Relaxed structures: P2/c InNbO4(010) on I-42d AgInS2(101)

3 cells of InNbO4(010) on 2 of AgInS2(101), with [101] along [11-1]; the film is strained by +3.7% and −4.0% in the plane and +0.8% along its normal. The learned potential PET-MAD placed the film on the substrate, for up to three pairs of terminations. DFT then relaxed up to 6 Å on each side of the interface, with the rest of the substrate held and the rest of the film rigid, and the same atoms of each slab alone.

The interface (20 Ag, 44 In, 24 Nb, 96 O and 40 S atoms), relaxed in r2SCAN+rVV10:
224
Lattice="-2.9384 6.3365 0 -8.8153 -6.3365 0 0 0 61.44" pbc="T T F"
S -9.897 1.02 6.618
S -4.02 1.02 6.618
Ag -5.771 -0.435 7.233
Ag -2.833 5.902 7.233
Ag -8.525 -3.975 7.971
Ag -5.586 2.361 7.971
S -7.488 -1.616 8.35
S -4.55 4.72 8.35
In -8.9 0.431 8.757
In -3.024 0.431 8.757
S -7.462 2.314 9.56
S -1.586 2.314 9.56
In -5.876 -2.047 10.205
In -2.938 4.29 10.205
S -10.264 -0.168 10.769
S -4.387 -0.168 10.769
Ag -8.815 -4.565 11.486
Ag -5.877 1.772 11.486
S -7.286 -2.64 12.137
S -4.348 3.696 12.137
Ag -8.815 -0.715 12.788
Ag -2.938 -0.715 12.788
S -7.346 1.238 13.492
S -1.469 1.237 13.492
In -5.877 -3.202 14.09
In -2.938 3.134 14.09
S -10.345 -1.277 14.741
S -4.468 -1.277 14.741
In -8.815 -5.689 15.391
In -5.877 0.647 15.391
S -7.346 -3.792 15.989
S -4.408 2.544 15.989
Ag -8.815 -1.839 16.693
Ag -2.938 -1.839 16.693
S -7.286 0.085 17.344
S -1.409 0.085 17.344
Ag -8.815 2.01 17.995
Ag -2.938 2.01 17.995
S -10.284 -2.374 18.699
S -4.408 -2.374 18.699
In -5.877 -0.477 19.296
In -2.938 5.86 19.296
S -7.406 -4.889 19.947
S -4.468 1.448 19.947
In -8.815 -2.964 20.598
In -5.877 3.373 20.598
S -7.346 -1.067 21.196
S -4.408 5.27 21.196
Ag -8.815 0.886 21.9
Ag -2.938 0.886 21.9
S -7.286 2.811 22.551
S -1.409 2.811 22.551
Ag -5.877 -1.601 23.201
Ag -2.938 4.735 23.201
S -10.284 0.352 23.906
S -4.408 0.352 23.906
In -8.815 -4.088 24.503
In -5.877 2.248 24.503
S -7.406 -2.163 25.154
S -4.468 4.173 25.154
In -8.815 -0.238 25.805
In -2.938 -0.238 25.805
S -7.358 1.693 26.404
S -1.35 1.505 26.491
Ag -2.791 3.484 26.899
Ag -5.878 -2.683 27.183
S -4.614 -0.51 27.642
S -10.102 -0.96 27.715
Ag -5.955 1.649 28.617
Ag -0.322 0.469 28.722
S -7.445 -3.87 28.925
S -4.463 3.782 28.908
In -8.45 -1.703 29.437
In -3.41 -0.98 29.711
S -7.11 0.074 30.414
S -2.113 0.956 30.63
S -4.222 -2.975 30.842
In -9.006 1.656 30.781
In -3.155 3.243 30.867
S -10.231 -1.342 31.09
O -9.631 1.143 32.73
O -7.595 -2.57 32.923
O -3.106 2.999 32.938
O -4.94 -1.074 33.014
O -0.77 -0.538 32.998
O -5.649 1.708 32.992
In -8.813 -0.848 33.216
In -1.943 1.195 33.309
In -6.843 3.445 33.327
Nb -7.29 -3.912 34.117
Nb -5.383 0.298 34.11
Nb -3.404 4.485 34.226
O -9.234 -4.287 34.444
O -10.264 -1.607 34.526
O -7.348 -0.023 34.47
O -5.381 -3.643 34.589
O -3.394 0.527 34.597
O -5.345 4.161 34.574
O -7.806 -2.684 35.73
O -9.765 0.98 35.686
O -4.85 -1.092 35.819
O -0.94 -0.593 35.782
O -5.894 1.532 35.814
O -2.869 3.083 35.77
Nb -9.759 -2.97 36.121
Nb -7.822 1.251 36.126
Nb -2.962 -0.848 36.154
In -11.206 0.209 37.043
In -6.333 -1.915 37.058
In -4.375 2.312 37.057
O -9.508 -4.378 37.328
O -9.983 -1.567 37.338
O -7.6 -0.171 37.338
O -3.119 0.571 37.381
O -8.06 2.652 37.363
O -5.613 4.068 37.361
O -7.519 -2.608 38.77
O -5.131 -1.217 38.769
O -10.029 0.895 38.769
O -5.561 1.617 38.77
O -3.172 3.007 38.769
O -3.602 5.841 38.77
In -8.777 -0.858 39.067
In -1.921 1.254 39.067
In -6.818 3.366 39.067
Nb -7.308 -4.026 39.987
Nb -5.349 0.198 39.987
Nb -3.39 4.423 39.987
O -9.259 -4.293 40.356
O -5.356 -3.761 40.356
O -10.254 -1.649 40.356
O -7.3 -0.069 40.356
O -3.397 0.463 40.356
O -5.341 4.155 40.356
O -7.805 -2.705 41.587
O -4.85 -1.125 41.587
O -0.949 -0.593 41.587
O -9.747 0.987 41.587
O -5.846 1.519 41.587
O -2.891 3.099 41.587
Nb -9.755 -2.97 41.956
Nb -2.899 -0.858 41.956
Nb -7.796 1.254 41.956
In -6.328 -1.914 42.877
In -11.225 0.198 42.877
In -4.369 2.31 42.877
O -9.538 -4.386 43.175
O -9.968 -1.553 43.173
O -7.58 -0.162 43.175
O -3.111 0.559 43.173
O -8.009 2.671 43.173
O -5.621 4.063 43.175
O -7.519 -2.608 44.6
O -5.131 -1.217 44.599
O -10.029 0.895 44.599
O -5.561 1.617 44.6
O -3.172 3.007 44.599
O -3.602 5.841 44.6
In -8.777 -0.858 44.897
In -1.921 1.254 44.897
In -6.818 3.366 44.897
Nb -7.308 -4.026 45.818
Nb -5.349 0.198 45.818
Nb -3.39 4.423 45.818
O -9.259 -4.293 46.187
O -5.356 -3.761 46.186
O -10.254 -1.649 46.186
O -7.3 -0.069 46.187
O -3.397 0.463 46.186
O -5.341 4.155 46.187
O -7.805 -2.705 47.417
O -4.85 -1.125 47.417
O -0.949 -0.593 47.417
O -9.747 0.987 47.417
O -5.846 1.519 47.417
O -2.891 3.099 47.417
Nb -9.755 -2.97 47.786
Nb -2.899 -0.858 47.786
Nb -7.796 1.254 47.786
In -6.328 -1.914 48.707
In -11.225 0.198 48.707
In -4.369 2.31 48.707
O -9.538 -4.386 49.006
O -9.968 -1.553 49.004
O -7.58 -0.162 49.006
O -3.111 0.559 49.004
O -8.009 2.671 49.004
O -5.621 4.063 49.006
O -7.538 -2.607 50.402
O -5.114 -1.219 50.401
O -10.011 0.893 50.401
O -5.579 1.617 50.402
O -3.155 3.005 50.401
O -3.62 5.841 50.402
In -8.777 -0.858 50.746
In -1.92 1.254 50.746
In -6.818 3.366 50.746
Nb -7.305 -4.026 51.595
Nb -5.346 0.198 51.595
Nb -3.388 4.422 51.595
O -9.232 -4.31 52.019
O -5.382 -3.744 52.019
O -10.28 -1.632 52.019
O -7.273 -0.085 52.019
O -3.423 0.48 52.019
O -5.314 4.139 52.019
O -7.862 -2.67 53.205
O -4.793 -1.162 53.204
O -1.005 -0.558 53.205
O -9.69 0.951 53.204
O -5.903 1.554 53.205
O -2.834 3.063 53.204
Nb -9.754 -2.975 53.719
Nb -2.898 -0.863 53.719
Nb -7.795 1.249 53.719
In -6.325 -1.919 54.3
In -11.222 0.193 54.3
In -4.366 2.305 54.3
O -9.292 -4.399 54.839
O -5.316 -3.662 54.838
O -10.213 -1.55 54.838
O -7.333 -0.175 54.839
O -3.357 0.562 54.838
O -5.375 4.05 54.839

The strained slab of P2/c InNbO4(010) alone (24 In, 24 Nb and 96 O atoms), relaxed in r2SCAN+rVV10:
144
Lattice="-2.9384 6.3365 0 -8.8153 -6.3365 0 0 0 35.84" pbc="T T F"
O -7.768 -2.611 6.968
O -4.896 -1.223 6.968
O -0.911 -0.499 6.968
O -9.793 0.89 6.968
O -5.809 1.613 6.968
O -2.937 3.002 6.968
In -8.78 -0.861 7.489
In -1.923 1.252 7.489
In -6.821 3.363 7.489
Nb -7.312 -4.029 8.092
Nb -5.353 0.195 8.092
Nb -3.394 4.419 8.092
O -9.209 -4.339 8.606
O -5.415 -3.716 8.605
O -10.312 -1.603 8.605
O -7.25 -0.115 8.606
O -3.456 0.509 8.605
O -5.291 4.11 8.606
O -7.836 -2.684 9.784
O -4.831 -1.143 9.783
O -0.979 -0.572 9.784
O -9.729 0.97 9.783
O -5.877 1.54 9.784
O -2.872 3.082 9.783
Nb -9.76 -2.969 10.2
Nb -2.904 -0.857 10.2
Nb -7.801 1.255 10.2
In -6.333 -1.912 11.063
In -11.231 0.2 11.063
In -4.375 2.312 11.063
O -9.528 -4.384 11.402
O -9.995 -1.554 11.401
O -7.569 -0.16 11.402
O -3.139 0.558 11.401
O -8.036 2.67 11.401
O -5.61 4.065 11.402
O -7.526 -2.607 12.803
O -5.138 -1.216 12.802
O -10.035 0.896 12.802
O -5.567 1.618 12.803
O -3.179 3.008 12.802
O -3.608 5.842 12.803
In -8.784 -0.857 13.1
In -1.927 1.255 13.1
In -6.825 3.367 13.1
Nb -7.314 -4.025 14.02
Nb -5.355 0.199 14.02
Nb -3.396 4.424 14.02
O -9.266 -4.292 14.389
O -5.363 -3.76 14.389
O -10.26 -1.648 14.389
O -7.307 -0.068 14.389
O -3.404 0.464 14.389
O -5.348 4.156 14.389
O -7.812 -2.704 15.62
O -4.856 -1.124 15.62
O -0.955 -0.592 15.62
O -9.754 0.988 15.62
O -5.853 1.52 15.62
O -2.897 3.1 15.62
Nb -9.761 -2.969 15.989
Nb -2.905 -0.857 15.989
Nb -7.803 1.255 15.989
In -6.334 -1.913 16.91
In -11.232 0.199 16.91
In -4.375 2.311 16.91
O -9.545 -4.385 17.209
O -9.974 -1.552 17.206
O -7.586 -0.161 17.209
O -3.118 0.56 17.206
O -8.015 2.673 17.206
O -5.627 4.064 17.209
O -7.526 -2.607 18.634
O -5.138 -1.216 18.633
O -10.035 0.896 18.633
O -5.567 1.618 18.634
O -3.179 3.008 18.633
O -3.608 5.842 18.634
In -8.784 -0.857 18.93
In -1.927 1.255 18.93
In -6.825 3.367 18.93
Nb -7.314 -4.025 19.851
Nb -5.355 0.199 19.851
Nb -3.396 4.424 19.851
O -9.266 -4.292 20.22
O -5.363 -3.76 20.22
O -10.26 -1.648 20.22
O -7.307 -0.068 20.22
O -3.404 0.464 20.22
O -5.348 4.156 20.22
O -7.812 -2.704 21.451
O -4.856 -1.124 21.45
O -0.955 -0.592 21.451
O -9.754 0.988 21.45
O -5.853 1.52 21.451
O -2.897 3.1 21.45
Nb -9.761 -2.969 21.82
Nb -2.905 -0.857 21.82
Nb -7.803 1.255 21.82
In -6.334 -1.913 22.74
In -11.232 0.199 22.74
In -4.375 2.311 22.74
O -9.545 -4.385 23.039
O -9.974 -1.552 23.037
O -7.586 -0.161 23.039
O -3.118 0.56 23.037
O -8.015 2.673 23.037
O -5.627 4.064 23.039
O -7.544 -2.606 24.436
O -5.12 -1.218 24.434
O -0.688 -0.494 24.436
O -10.018 0.894 24.434
O -5.585 1.618 24.436
O -3.161 3.006 24.434
In -8.783 -0.857 24.779
In -1.927 1.255 24.779
In -6.824 3.368 24.779
Nb -7.312 -4.025 25.628
Nb -5.353 0.199 25.628
Nb -3.394 4.423 25.628
O -9.239 -4.309 26.052
O -5.389 -3.743 26.052
O -10.286 -1.631 26.052
O -7.28 -0.084 26.052
O -3.43 0.481 26.052
O -5.321 4.14 26.052
O -7.868 -2.669 27.238
O -4.799 -1.16 27.238
O -1.012 -0.557 27.238
O -9.697 0.952 27.238
O -5.909 1.555 27.238
O -2.84 3.064 27.238
Nb -9.761 -2.974 27.752
Nb -2.904 -0.862 27.752
Nb -7.802 1.25 27.752
In -6.331 -1.918 28.334
In -11.229 0.194 28.334
In -4.372 2.306 28.334
O -9.299 -4.398 28.872
O -5.322 -3.661 28.872
O -10.22 -1.549 28.872
O -7.34 -0.174 28.872
O -3.363 0.563 28.872
O -5.381 4.051 28.872

The interface (20 Ag, 44 In, 24 Nb, 96 O and 40 S atoms), relaxed in r2SCAN+rVV10:
224
Lattice="-2.9384 6.3365 0 -8.8153 -6.3365 0 0 0 61.44" pbc="T T F"
S -7.472 -1.497 6.573
S -4.534 4.84 6.573
S -7.342 2.443 7.479
S -1.465 2.443 7.479
In -8.438 0.31 7.776
In -2.561 0.31 7.776
In -5.867 -2.103 8.291
In -2.928 4.234 8.291
S -10.443 -0.097 9.086
S -4.566 -0.097 9.086
Ag -9.017 -4.383 9.596
Ag -6.078 1.953 9.596
S -7.253 -2.657 10.307
S -4.314 3.679 10.307
Ag -8.795 -0.746 10.926
Ag -2.919 -0.746 10.926
S -7.346 1.238 11.678
S -1.469 1.237 11.678
In -5.877 -3.202 12.275
In -2.938 3.134 12.275
S -10.345 -1.277 12.926
S -4.468 -1.277 12.926
In -8.815 -5.689 13.577
In -5.877 0.647 13.577
S -7.346 -3.792 14.175
S -4.408 2.544 14.175
Ag -8.815 -1.839 14.879
Ag -2.938 -1.839 14.879
S -7.286 0.085 15.53
S -1.409 0.085 15.53
Ag -8.815 2.01 16.181
Ag -2.938 2.01 16.181
S -10.284 -2.374 16.885
S -4.408 -2.374 16.885
In -5.877 -0.477 17.482
In -2.938 5.86 17.482
S -7.406 -4.889 18.133
S -4.468 1.448 18.133
In -8.815 -2.964 18.784
In -5.877 3.373 18.784
S -7.346 -1.067 19.382
S -4.408 5.27 19.382
Ag -8.815 0.886 20.086
Ag -2.938 0.886 20.086
S -7.286 2.811 20.736
S -1.409 2.811 20.736
Ag -5.877 -1.601 21.387
Ag -2.938 4.735 21.387
S -10.284 0.352 22.092
S -4.408 0.352 22.092
In -8.815 -4.088 22.689
In -5.877 2.248 22.689
S -7.406 -2.163 23.34
S -4.468 4.173 23.34
In -8.815 -0.238 23.991
In -2.938 -0.238 23.991
S -7.346 1.658 24.588
S -1.469 1.659 24.588
Ag -5.877 -2.725 25.292
Ag -2.938 3.611 25.292
S -10.224 -0.801 25.943
S -4.348 -0.801 25.943
Ag -8.827 -5.266 26.555
Ag -5.873 1.132 26.622
S -7.41 -3.275 27.237
S -4.465 3.143 27.273
In -8.909 -1.424 27.939
In -2.94 -1.264 27.944
S -1.513 0.687 28.536
S -7.417 0.444 28.553
In -5.841 -3.874 29.043
In -3.068 2.539 29.227
S -4.483 -1.952 29.755
S -10.651 -1.671 29.765
Ag -6.608 -0.425 30.732
Ag -0.311 0.655 30.68
Ag -8.733 -2.67 30.836
S -4.316 1.141 30.782
Ag -6.044 2.875 31.01
S -6.962 -4.249 31.18
O -6.868 -1.21 32.848
O -8.982 -5.555 33.002
O -9.75 -2.674 32.999
O -2.735 -0.563 33.004
O -7.484 1.604 33.006
O -4.968 3.017 33.073
In -5.897 -3.088 33.272
In -3.875 1.203 33.266
In -10.789 -0.925 33.529
Nb -7.25 0.164 34.121
Nb -9.328 -4.1 34.185
Nb -5.428 4.412 34.185
O -4.437 -2.245 34.529
O -9.217 -0.089 34.504
O -7.387 -3.777 34.558
O -5.345 0.435 34.564
O -2.431 1.933 34.59
O -3.466 4.658 34.669
O -8.78 -5.425 35.779
O -9.81 -2.767 35.78
O -6.844 -1.173 35.766
O -2.964 -0.678 35.848
O -7.833 1.475 35.788
O -4.872 3.017 35.858
Nb -4.904 -0.932 36.174
Nb -9.753 1.214 36.159
Nb -2.975 3.272 36.202
In -8.324 -1.975 37.066
In -1.441 0.113 37.086
In -6.364 2.235 37.101
O -7.079 -3.728 37.376
O -4.681 -2.352 37.384
O -9.561 -0.217 37.358
O -5.132 0.473 37.396
O -2.685 1.859 37.404
O -3.146 4.697 37.421
O -9.078 -5.516 38.806
O -9.507 -2.682 38.807
O -7.119 -1.292 38.806
O -2.651 -0.57 38.807
O -7.548 1.542 38.807
O -5.16 2.933 38.806
In -5.867 -3.044 39.104
In -10.765 -0.932 39.104
In -3.909 1.18 39.104
Nb -9.295 -4.1 40.025
Nb -7.336 0.124 40.025
Nb -5.377 4.348 40.025
O -7.344 -3.836 40.393
O -4.391 -2.256 40.394
O -9.288 -0.143 40.394
O -5.385 0.389 40.393
O -2.432 1.969 40.394
O -3.426 4.613 40.393
O -8.797 -5.424 41.624
O -9.793 -2.78 41.624
O -6.838 -1.199 41.624
O -2.937 -0.667 41.624
O -7.834 1.445 41.624
O -4.879 3.025 41.624
Nb -4.886 -0.932 41.993
Nb -9.784 1.18 41.993
Nb -2.928 3.292 41.993
In -8.316 -1.988 42.914
In -1.459 0.124 42.914
In -6.357 2.236 42.914
O -7.058 -3.739 43.211
O -4.67 -2.348 43.213
O -9.567 -0.236 43.213
O -5.099 0.485 43.211
O -2.711 1.876 43.213
O -3.14 4.709 43.211
O -9.078 -5.516 44.637
O -9.507 -2.682 44.638
O -7.119 -1.292 44.637
O -2.651 -0.57 44.638
O -7.548 1.542 44.638
O -5.16 2.933 44.637
In -5.867 -3.044 44.935
In -10.765 -0.932 44.935
In -3.909 1.18 44.935
Nb -9.295 -4.1 45.855
Nb -7.336 0.124 45.855
Nb -5.377 4.348 45.855
O -7.344 -3.836 46.224
O -4.391 -2.256 46.224
O -9.288 -0.143 46.224
O -5.385 0.389 46.224
O -2.432 1.969 46.224
O -3.426 4.613 46.224
O -8.797 -5.424 47.455
O -9.793 -2.78 47.455
O -6.838 -1.199 47.455
O -2.937 -0.667 47.455
O -7.834 1.445 47.455
O -4.879 3.025 47.455
Nb -4.886 -0.932 47.824
Nb -9.784 1.18 47.824
Nb -2.928 3.292 47.824
In -8.316 -1.988 48.745
In -1.459 0.124 48.745
In -6.357 2.236 48.745
O -7.058 -3.739 49.041
O -4.67 -2.348 49.043
O -9.567 -0.236 49.043
O -5.099 0.485 49.041
O -2.711 1.876 49.043
O -3.14 4.709 49.041
O -9.06 -5.518 50.438
O -9.525 -2.682 50.44
O -7.102 -1.293 50.438
O -2.669 -0.57 50.44
O -7.567 1.543 50.44
O -5.143 2.931 50.438
In -5.867 -3.044 50.783
In -10.764 -0.932 50.783
In -3.908 1.18 50.783
Nb -9.293 -4.101 51.633
Nb -7.334 0.124 51.633
Nb -5.375 4.348 51.633
O -7.37 -3.818 52.056
O -4.364 -2.272 52.057
O -9.261 -0.16 52.057
O -5.411 0.406 52.056
O -2.405 1.952 52.057
O -3.452 4.63 52.056
O -8.74 -5.46 53.242
O -9.85 -2.744 53.242
O -6.781 -1.236 53.242
O -2.993 -0.632 53.242
O -7.891 1.48 53.242
O -4.822 2.989 53.242
Nb -4.886 -0.937 53.757
Nb -9.783 1.175 53.757
Nb -2.927 3.287 53.757
In -8.313 -1.994 54.338
In -1.456 0.119 54.338
In -6.354 2.231 54.338
O -7.304 -3.736 54.876
O -4.424 -2.361 54.876
O -9.321 -0.249 54.876
O -5.345 0.488 54.876
O -2.465 1.863 54.876
O -3.386 4.712 54.876
